Relaxed structures: R-3m Sb2Te3(0001) on P-1 HfZrO4(001) [baddeleyite (001)]

5 cells of Sb2Te3(0001) on 3 of HfZrO4(001), with [10-10] along [110]; the film is strained by +2.2% and −1.7% in the plane and −0.2% along its normal. The learned potential PET-MAD placed the film on the substrate, for up to three pairs of terminations. DFT then relaxed up to 6 Å on each side of the interface, with the rest of the substrate held and the rest of the film rigid, and the same atoms of each slab alone.

The interface (24 Hf, 96 O, 30 Sb, 45 Te and 24 Zr atoms), relaxed in r2SCAN+rVV10:
219
Lattice="5.1307 5.1936 0 -10.224 5.1936 0 0 0 64" pbc="T T F"
O -2.308 3.72 6.622
O 2.811 3.72 6.622
O -2.295 8.914 6.622
O -0.012 1.075 6.965
O -5.118 6.268 6.965
O 0 6.268 6.965
Zr -8.667 5.01 7.519
Zr -3.549 5.01 7.519
Zr 1.569 5.01 7.519
Hf -1.179 2.48 7.8
Hf -6.285 7.673 7.8
Hf -1.166 7.673 7.8
O -4.761 3.677 8.281
O 0.357 3.677 8.281
O -4.749 8.871 8.281
O -7.862 6.55 8.688
O -2.744 6.55 8.688
O 2.374 6.55 8.688
O -7.486 3.999 9.193
O -2.368 3.999 9.193
O 2.75 3.999 9.193
O -0.429 1.725 9.729
O -5.535 6.919 9.729
O -0.416 6.919 9.729
Hf -3.852 2.856 10.104
Hf 1.266 2.856 10.104
Hf -3.84 8.049 10.104
Zr -6.717 5.453 10.485
Zr -1.599 5.453 10.485
Zr 3.519 5.453 10.485
O -5.051 4.308 10.849
O 0.067 4.308 10.849
O -5.039 9.502 10.849
O -8.306 6.553 11.445
O -3.188 6.553 11.445
O 1.931 6.553 11.445
O -2.725 3.861 11.755
O 2.393 3.861 11.755
O -2.712 9.055 11.755
O -0.902 0.894 12.441
O -6.008 6.088 12.441
O -0.889 6.088 12.441
Zr -9.398 4.999 12.716
Zr -4.28 4.999 12.716
Zr 0.838 4.999 12.716
Hf -2.07 2.41 13.144
Hf -7.176 7.604 13.144
Hf -2.058 7.604 13.144
O -5.461 3.48 13.421
O -0.343 3.48 13.421
O -5.449 8.674 13.421
O -8.741 6.489 14.124
O -3.622 6.489 14.124
O 1.496 6.489 14.124
O -3.139 3.943 14.34
O 1.979 3.943 14.34
O -3.127 9.136 14.34
O -1.313 1.758 15.044
O -6.419 6.952 15.044
O -1.3 6.952 15.044
Hf -4.704 2.828 15.321
Hf 0.415 2.828 15.321
Hf -4.691 8.021 15.321
Zr -7.6 5.433 15.749
Zr -2.482 5.433 15.749
Zr 2.637 5.433 15.749
O -5.872 4.344 16.024
O -0.754 4.344 16.024
O -5.86 9.538 16.024
O 1.045 1.368 16.736
O -4.061 6.561 16.736
O 1.057 6.561 16.736
O -3.563 3.859 16.952
O 1.555 3.859 16.952
O -3.55 9.053 16.952
O -6.87 6.077 17.664
O -1.752 6.077 17.664
O 3.367 6.077 17.664
Zr -5.142 4.988 17.94
Zr -0.024 4.988 17.94
Zr -5.13 10.182 17.94
Hf -2.933 2.399 18.367
Hf 2.185 2.399 18.367
Hf -2.92 7.593 18.367
O -6.324 3.469 18.645
O -1.205 3.469 18.645
O -6.311 8.663 18.645
O 0.621 1.284 19.348
O -4.485 6.478 19.348
O 0.633 6.478 19.348
O -4.002 3.932 19.564
O 1.117 3.932 19.564
O -3.989 9.125 19.564
O -2.175 1.747 20.268
O -7.281 6.941 20.268
O -2.163 6.941 20.268
Hf -0.448 2.817 20.545
Hf -5.554 8.01 20.545
Hf -0.435 8.01 20.545
Zr -8.462 5.421 20.973
Zr -3.344 5.422 20.973
Zr 1.774 5.422 20.973
O -6.735 4.333 21.248
O -1.617 4.333 21.248
O 3.502 4.333 21.248
O 0.201 1.365 21.933
O -4.903 6.557 21.937
O 0.212 6.556 21.94
O -4.433 3.861 22.242
O 0.687 3.866 22.227
O -4.418 9.057 22.238
O -7.7 6.098 22.844
O -2.585 6.096 22.856
O 2.529 6.092 22.86
Zr -6.021 4.97 23.198
Zr -0.903 4.968 23.195
Zr 4.216 4.97 23.195
Hf -3.794 2.365 23.595
Hf 1.333 2.375 23.57
Hf -3.776 7.56 23.591
O -2.072 3.463 23.908
O 3.052 3.473 23.909
O -2.064 8.674 23.926
O -0.152 1.231 24.492
O -5.263 6.417 24.504
O -0.155 6.418 24.509
O -4.868 3.88 24.993
O 0.255 3.884 24.957
O -4.857 9.082 24.988
O -7.991 6.761 25.39
O -2.901 6.771 25.433
O -2.913 1.572 25.452
Hf -1.342 2.769 25.837
Hf -6.451 7.963 25.848
Hf -1.346 7.965 25.864
Zr -9.197 5.449 26.175
Zr -4.1 5.417 26.21
Zr 0.989 5.416 26.202
O -2.429 4.223 26.638
O -7.599 4.21 26.672
O 2.633 4.189 26.655
O -0.198 1.595 27.036
O -5.347 6.757 27.055
O -0.241 6.763 27.06
Te -4.403 3.586 29.242
Te -0.201 4.387 29.314
Te -7.509 6.526 29.339
Te 3.829 5.392 29.405
Te -3.313 7.584 29.36
Sb 0.401 1.995 30.974
Sb -6.717 4.133 30.961
Sb -2.709 5.212 30.997
Sb 1.461 6.112 31.111
Sb -5.718 8.288 31.101
Te 2.135 3.86 32.972
Te -9.106 4.859 33.024
Te -4.963 5.885 33.021
Te -0.893 6.957 33.017
Te -1.965 2.793 33.053
Sb -4.297 3.549 34.995
Sb -0.2 4.587 34.995
Sb 3.897 5.626 34.995
Sb -7.361 6.665 34.995
Sb -3.263 7.703 34.995
Te 0.484 2.176 36.694
Te -6.677 4.254 36.694
Te -2.58 5.292 36.694
Te 1.518 6.331 36.694
Te -5.643 8.408 36.694
Te -1.931 2.8 39.717
Te 2.166 3.838 39.717
Te -9.092 4.877 39.717
Te -4.995 5.916 39.717
Te -0.897 6.954 39.717
Sb -4.308 3.506 41.413
Sb -0.211 4.545 41.413
Sb 3.886 5.584 41.413
Sb -7.371 6.622 41.413
Sb -3.274 7.661 41.413
Te 0.469 2.143 43.382
Te -6.691 4.22 43.382
Te -2.594 5.259 43.382
Te 1.503 6.298 43.382
Te -5.658 8.375 43.382
Sb -1.91 2.856 45.352
Sb 2.187 3.895 45.352
Sb -9.071 4.934 45.352
Sb -4.974 5.972 45.352
Sb -0.877 7.011 45.352
Te -4.29 3.561 47.051
Te -0.193 4.6 47.051
Te 3.904 5.639 47.051
Te -7.353 6.677 47.051
Te -3.256 7.716 47.051
Te 0.456 2.107 50.074
Te -6.705 4.184 50.074
Te -2.608 5.223 50.074
Te 1.489 6.262 50.074
Te -5.671 8.339 50.074
Sb -1.921 2.814 51.77
Sb 2.176 3.852 51.77
Sb -9.082 4.891 51.77
Sb -4.984 5.93 51.77
Sb -0.887 6.968 51.77
Te -4.292 3.555 53.731
Te -0.195 4.594 53.731
Te 3.902 5.633 53.731
Te -7.355 6.671 53.731
Te -3.258 7.71 53.731
Sb 0.497 2.211 55.701
Sb -6.664 4.289 55.701
Sb -2.567 5.327 55.701
Sb 1.53 6.366 55.701
Sb -5.63 8.444 55.701
Te -1.877 2.928 57.389
Te 2.22 3.967 57.389
Te -9.038 5.006 57.389
Te -4.941 6.044 57.389
Te -0.844 7.083 57.389

The strained slab of R-3m Sb2Te3(0001) alone (30 Sb and 45 Te atoms), relaxed in r2SCAN+rVV10:
75
Lattice="5.1307 5.1936 0 -10.224 5.1936 0 0 0 43.2" pbc="T T F"
Te -4.363 3.407 7.594
Te -0.264 4.445 7.593
Te 3.831 5.485 7.594
Te -7.426 6.524 7.594
Te -3.327 7.562 7.593
Sb 0.428 2.051 9.279
Sb -6.733 4.13 9.279
Sb -2.635 5.167 9.279
Sb 1.46 6.205 9.279
Sb -5.699 8.284 9.279
Te -5.014 5.899 11.25
Te -0.919 6.939 11.249
Te -1.953 2.781 11.25
Te 2.144 3.819 11.251
Te -9.113 4.86 11.251
Sb -4.32 3.526 13.213
Sb -0.223 4.564 13.213
Sb 3.874 5.603 13.213
Sb -7.384 6.642 13.213
Sb -3.287 7.681 13.213
Te 0.461 2.153 14.912
Te -6.7 4.231 14.912
Te -2.603 5.27 14.912
Te 1.494 6.308 14.912
Te -5.666 8.386 14.912
Te -1.954 2.777 17.935
Te 2.143 3.816 17.935
Te -9.115 4.854 17.935
Te -5.018 5.893 17.935
Te -0.921 6.932 17.935
Sb -4.331 3.483 19.631
Sb -0.234 4.522 19.631
Sb 3.863 5.561 19.631
Sb -7.395 6.599 19.631
Sb -3.298 7.638 19.631
Te 0.446 2.12 21.6
Te -6.715 4.198 21.6
Te -2.617 5.236 21.6
Te 1.48 6.275 21.6
Te -5.681 8.352 21.6
Sb -1.933 2.833 23.57
Sb 2.164 3.872 23.57
Sb -9.094 4.911 23.57
Sb -4.997 5.949 23.57
Sb -0.9 6.988 23.57
Te -4.313 3.538 25.268
Te -0.216 4.577 25.268
Te 3.881 5.616 25.268
Te -7.377 6.654 25.268
Te -3.28 7.693 25.268
Te 0.432 2.084 28.292
Te -6.728 4.162 28.292
Te -2.631 5.201 28.292
Te 1.466 6.239 28.292
Te -5.695 8.317 28.292
Sb -1.944 2.791 29.988
Sb 2.153 3.83 29.988
Sb -9.105 4.868 29.988
Sb -5.008 5.907 29.988
Sb -0.911 6.946 29.988
Te -4.315 3.533 31.949
Te -0.218 4.571 31.949
Te 3.879 5.61 31.949
Te -7.379 6.649 31.949
Te -3.281 7.687 31.949
Sb 0.473 2.189 33.918
Sb -6.687 4.266 33.918
Sb -2.59 5.305 33.918
Sb 1.507 6.343 33.918
Sb -5.654 8.421 33.918
Te -1.901 2.906 35.607
Te 2.196 3.944 35.607
Te -9.061 4.983 35.607
Te -4.964 6.022 35.607
Te -0.867 7.06 35.607

The interface (24 Hf, 96 O, 30 Sb, 45 Te and 24 Zr atoms), relaxed in r2SCAN+rVV10:
219
Lattice="5.1307 5.1936 0 -10.224 5.1936 0 0 0 64" pbc="T T F"
O -6.997 4.133 6.614
O -1.879 4.133 6.614
O 3.239 4.133 6.614
O 0.469 1.612 6.935
O -4.637 6.806 6.935
O 0.481 6.806 6.935
Hf -3.113 2.866 7.538
Hf 2.005 2.866 7.538
Hf -3.101 8.06 7.538
Zr -5.845 5.413 7.743
Zr -0.727 5.413 7.743
Zr 4.391 5.413 7.743
O -4.349 4.178 8.279
O 0.769 4.178 8.279
O -4.337 9.371 8.279
O -2.315 1.336 8.674
O -7.42 6.529 8.674
O -2.302 6.529 8.674
O -7.08 3.843 9.197
O -1.962 3.843 9.197
O 3.156 3.843 9.197
O -0.008 0.973 9.714
O -5.114 6.166 9.714
O 0.005 6.166 9.714
Zr -8.561 5.004 10.107
Zr -3.443 5.004 10.107
Zr 1.675 5.004 10.107
Hf -1.187 2.415 10.49
Hf -6.293 7.608 10.49
Hf -1.174 7.608 10.49
O -4.642 3.546 10.854
O 0.477 3.546 10.854
O -4.629 8.74 10.854
O -7.869 6.522 11.441
O -2.75 6.522 11.441
O 2.368 6.522 11.441
O -7.42 3.974 11.758
O -2.302 3.974 11.758
O 2.816 3.974 11.758
O -0.45 1.769 12.429
O -5.556 6.963 12.429
O -0.438 6.963 12.429
Hf -3.841 2.839 12.706
Hf 1.277 2.839 12.706
Hf -3.829 8.033 12.706
Zr -6.737 5.444 13.134
Zr -1.619 5.444 13.134
Zr 3.499 5.444 13.134
O -5.01 4.355 13.409
O 0.108 4.355 13.409
O -4.997 9.549 13.409
O -8.317 6.572 14.121
O -3.199 6.573 14.121
O 1.92 6.573 14.121
O -2.7 3.871 14.337
O 2.418 3.871 14.337
O -2.688 9.064 14.337
O -0.902 0.894 15.049
O -6.008 6.088 15.049
O -0.889 6.088 15.049
Zr -9.398 4.999 15.325
Zr -4.28 4.999 15.325
Zr 0.838 4.999 15.325
Hf -2.07 2.41 15.752
Hf -7.176 7.604 15.752
Hf -2.058 7.604 15.752
O -5.461 3.48 16.03
O -0.343 3.48 16.03
O -5.449 8.674 16.03
O -8.741 6.489 16.733
O -3.622 6.489 16.733
O 1.496 6.489 16.733
O -3.139 3.943 16.949
O 1.979 3.943 16.949
O -3.127 9.136 16.949
O -1.313 1.758 17.653
O -6.419 6.952 17.653
O -1.3 6.952 17.653
Hf -4.704 2.828 17.93
Hf 0.415 2.828 17.93
Hf -4.691 8.021 17.93
Zr -7.6 5.433 18.358
Zr -2.482 5.433 18.358
Zr 2.637 5.433 18.358
O -5.872 4.344 18.633
O -0.754 4.344 18.633
O -5.86 9.538 18.633
O 1.045 1.368 19.345
O -4.061 6.561 19.345
O 1.057 6.561 19.345
O -3.563 3.859 19.561
O 1.555 3.859 19.561
O -3.55 9.053 19.561
O -6.87 6.077 20.273
O -1.752 6.077 20.273
O 3.367 6.077 20.273
Zr -5.142 4.988 20.549
Zr -0.024 4.988 20.549
Zr -5.13 10.182 20.549
Hf -2.933 2.399 20.976
Hf 2.185 2.399 20.976
Hf -2.92 7.593 20.976
O -6.324 3.469 21.254
O -1.205 3.469 21.254
O -6.311 8.663 21.254
O 0.638 1.269 21.932
O -4.469 6.463 21.934
O 0.651 6.463 21.934
O -4.006 3.918 22.231
O 1.112 3.919 22.233
O -3.998 9.108 22.235
O -2.149 1.715 22.847
O -7.255 6.911 22.841
O -2.136 6.906 22.845
Hf -0.472 2.827 23.182
Hf -5.58 8.02 23.187
Hf -0.458 8.019 23.182
Zr -8.451 5.43 23.573
Zr -3.334 5.433 23.578
Zr 1.785 5.434 23.583
O -6.747 4.307 23.908
O -1.627 4.307 23.922
O 3.496 4.312 23.932
O 0.28 1.401 24.496
O -4.816 6.602 24.5
O 0.292 6.595 24.5
O -4.441 3.899 24.977
O 0.684 3.902 24.98
O -4.421 9.098 25.007
O -7.562 6.243 25.397
O -2.458 6.228 25.434
O 2.657 6.236 25.437
Zr -6.04 5.012 25.888
Zr -0.924 5 25.898
Zr 4.211 5.039 25.896
Hf 1.459 2.375 26.146
Hf -3.708 2.367 26.168
Hf -3.673 7.547 26.178
O -2.1 3.578 26.671
O 3.048 3.594 26.678
O -2.069 8.787 26.666
O 0.232 1.099 27.055
O -4.937 6.244 27.058
O 0.193 6.247 27.059
Te -4.349 3.179 29.362
Te -0.177 4.1 29.364
Te -7.45 6.304 29.372
Te -3.331 7.377 29.419
Te 3.792 5.245 29.45
Sb 0.419 1.782 31.048
Sb -6.771 3.891 31.072
Sb -2.651 4.866 31.064
Sb 1.437 5.906 31.068
Sb -5.752 8.025 31.082
Te -1.946 2.574 33.037
Te -4.949 5.659 33.038
Te 2.167 3.606 33.057
Te -0.914 6.728 33.065
Te -3.931 9.796 33.062
Sb -4.28 3.312 35.027
Sb -0.183 4.35 35.027
Sb 3.914 5.389 35.027
Sb -7.344 6.428 35.027
Sb -3.247 7.466 35.027
Te 0.5 1.939 36.726
Te -6.66 4.016 36.726
Te -2.563 5.055 36.726
Te 1.534 6.094 36.726
Te -5.627 8.171 36.726
Te -1.915 2.563 39.75
Te 2.183 3.601 39.75
Te -9.075 4.64 39.75
Te -4.978 5.679 39.75
Te -0.881 6.717 39.75
Sb -4.291 3.269 41.446
Sb -0.194 4.308 41.446
Sb 3.903 5.346 41.446
Sb -7.355 6.385 41.446
Sb -3.258 7.424 41.446
Te 0.486 1.906 43.414
Te -6.675 3.983 43.414
Te -2.578 5.022 43.414
Te 1.519 6.061 43.414
Te -5.641 8.138 43.414
Sb -1.894 2.619 45.384
Sb 2.203 3.658 45.384
Sb -9.054 4.696 45.384
Sb -4.957 5.735 45.384
Sb -0.86 6.774 45.384
Te -4.273 3.324 47.083
Te -0.176 4.363 47.083
Te 3.921 5.402 47.083
Te -7.337 6.44 47.083
Te -3.24 7.479 47.083
Te 0.472 1.87 50.106
Te -6.688 3.947 50.106
Te -2.591 4.986 50.106
Te 1.506 6.025 50.106
Te -5.655 8.102 50.106
Sb -1.904 2.576 51.802
Sb 2.193 3.615 51.802
Sb -9.065 4.654 51.802
Sb -4.968 5.693 51.802
Sb -0.871 6.731 51.802
Te -4.275 3.318 53.763
Te -0.178 4.357 53.763
Te 3.919 5.396 53.763
Te -7.339 6.434 53.763
Te -3.242 7.473 53.763
Sb 0.513 1.974 55.733
Sb -6.647 4.052 55.733
Sb -2.55 5.09 55.733
Sb 1.547 6.129 55.733
Sb -5.614 8.207 55.733
Te -1.861 2.691 57.421
Te 2.236 3.73 57.421
Te -9.021 4.769 57.421
Te -4.924 5.807 57.421
Te -0.827 6.846 57.421
